Relaxed point defects in Ni2Si (Pnma)

Each is one defect in a periodic cell, named by the atoms that it adds and removes. Nearby atoms may have rearranged, and its site needn't be the most stable one. Unless it was free, the lattice is the bulk crystal's, which may come from another functional.

One interstitial C atom (CNi16Si8), relaxed in r2SCAN with the lattice free:
25
Lattice="4.9569 -3.7342 0.0204 0.0127 7.4857 -0.0489 0.026 18.6669 6.9975" pbc="T T T"
Ni 4.139 0.896 0.387
Ni 4.06 4.681 0.374
Si 1.45 4.71 0.78
Si 1.298 8.363 0.902
Ni 2.688 6.545 1.423
Ni 2.649 2.89 1.601
Ni 0.205 6.525 2.055
Ni 0.183 10.231 2.062
Si 3.872 4.662 2.713
Si 3.94 8.398 2.676
Ni 1.581 12.151 3.034
Ni 1.664 8.393 3.11
Ni 3.313 14.026 3.842
Ni 3.396 10.269 3.918
Si 1.105 17.757 4.239
Si 1.038 14.021 4.276
Ni 4.795 12.188 4.89
Ni 4.772 15.894 4.897
Ni 2.328 19.529 5.351
Ni 2.289 15.874 5.529
Si 3.679 14.057 6.05
Si 3.527 17.709 6.172
Ni 0.917 17.738 6.578
Ni 0.838 21.524 6.565
C 2.502 20.543 6.975
